Relaxed structures: Al0.6875Ga0.3125As0.875P0.125/AlAs0.6875P0.3125 on AlAs0.6875P0.3125(001)

Each layer is strained to the substrate's lattice, and an alloy is one quasirandom cell.

Bulk Al0.6875Ga0.3125As0.875P0.125, strained in its (001) plane (11 Al, 14 As, 5 Ga and 2 P atoms), relaxed in r2SCAN+rVV10:
32
Lattice="7.9224 0 0 0 7.9224 0 0 0 11.3286" pbc="T T T"
Al 3.962 0 0.712
Al 7.921 0.044 0.667
Al 7.881 3.918 0.702
Ga 4.002 3.959 0.741
As 1.969 0.007 2.112
As 5.953 0.005 2.114
As 1.97 3.955 2.108
P 5.952 3.955 2.108
Al 1.983 1.985 3.537
Al 5.941 2.025 3.499
Al 1.976 5.938 3.53
Al 5.948 5.896 3.492
As 3.97 1.985 4.943
As 7.914 1.985 4.941
As 3.971 5.936 4.946
As 7.914 5.938 4.945
Al 3.968 0.009 6.376
Al 7.916 0.003 6.369
Ga 0 3.959 6.375
Al 3.962 3.951 6.378
As 1.974 0.01 7.804
As 5.947 0.008 7.802
As 1.976 3.951 7.8
As 5.946 3.954 7.8
Ga 5.986 1.984 9.243
Ga 1.976 5.932 9.218
Al 5.948 5.941 9.205
Ga 1.934 1.99 9.256
As 3.967 1.987 10.633
P 7.914 1.989 10.634
As 3.971 5.935 10.63
As 7.914 5.934 10.637

A superlattice of the two layers (42 Al, 39 As, 6 Ga and 9 P atoms), relaxed in r2SCAN:
96
Lattice="7.9224 0 0 0 7.9224 0 0 0 33.79" pbc="T T T"
Al 3.964 0.003 0.718
Al 7.919 0.001 0.703
Ga 4.012 3.958 0.73
Al 7.869 3.96 0.722
As 1.977 3.962 2.105
P 5.943 3.961 2.123
As 1.977 7.921 2.127
As 5.945 7.922 2.134
Al 1.982 1.988 3.535
Al 5.942 2.026 3.504
Al 1.986 5.934 3.542
Al 5.938 5.896 3.51
As 3.968 1.987 4.943
As 7.916 1.987 4.941
As 7.915 5.936 4.946
As 3.969 5.935 4.965
Al 3.967 0.012 6.379
Al 7.916 0.003 6.367
Al 3.963 3.948 6.383
Ga 0.001 3.959 6.377
As 1.973 0.011 7.801
As 5.949 0.008 7.8
As 1.977 3.951 7.799
As 5.946 3.954 7.8
Ga 5.984 1.985 9.24
Ga 1.977 5.934 9.211
Al 5.949 5.941 9.203
Ga 1.935 1.99 9.251
As 3.966 1.987 10.627
P 7.915 1.991 10.627
As 3.97 5.934 10.625
As 7.916 5.932 10.631
Al -0.001 0.044 11.983
Al 3.961 0 12.029
Al 7.886 3.918 12.025
Ga 3.997 3.958 12.065
As 1.969 0.01 13.425
As 5.954 0.008 13.423
As 1.968 3.952 13.444
P 5.954 3.952 13.422
Al 5.944 2.023 14.81
Al 5.952 5.899 14.792
Al 1.972 5.951 14.846
Al 1.981 1.972 14.867
As 3.98 5.946 16.24
As 3.98 1.976 16.26
As 7.905 1.977 16.262
As 7.906 5.945 16.257
Al 3.965 3.965 17.663
Al 7.92 3.962 17.671
Al 4.011 7.918 17.694
Al 7.873 7.921 17.7
As 1.981 0 19.083
P 5.942 0 19.087
As 1.982 3.961 19.084
As 5.942 3.961 19.088
Al 5.942 1.939 20.468
Al 1.981 1.985 20.512
Al 1.978 5.937 20.508
Al 5.946 5.983 20.464
As 3.976 1.983 21.919
As 7.908 1.983 21.919
As 3.977 5.939 21.902
As 7.908 5.939 21.919
Al 7.92 0 23.335
Al 4.009 3.971 23.349
Al 3.964 7.913 23.32
Al 7.873 3.961 23.362
As 1.988 3.97 24.74
P 5.934 3.971 24.744
As 1.988 7.913 24.744
As 5.935 7.914 24.746
Al 2.024 1.977 26.149
Al 5.9 2.022 26.105
Al 5.939 5.902 26.141
Al 1.983 5.945 26.184
P 3.977 1.979 27.5
As 7.909 1.979 27.499
P 3.975 5.943 27.497
P 7.908 5.944 27.497
Al 3.964 3.964 28.82
Al 4.007 7.919 28.845
Al 7.919 4.004 28.858
Al 7.876 7.88 28.883
P 5.931 7.913 30.25
As 1.991 3.97 30.255
As 5.931 3.969 30.257
As 1.991 7.914 30.253
Al 5.939 1.937 31.622
Al 5.931 5.984 31.639
Al 1.981 1.985 31.671
Al 1.989 5.937 31.688
As 3.977 1.976 33.077
As 7.904 1.981 33.074
As 3.977 5.946 33.094
As 7.904 5.941 33.077
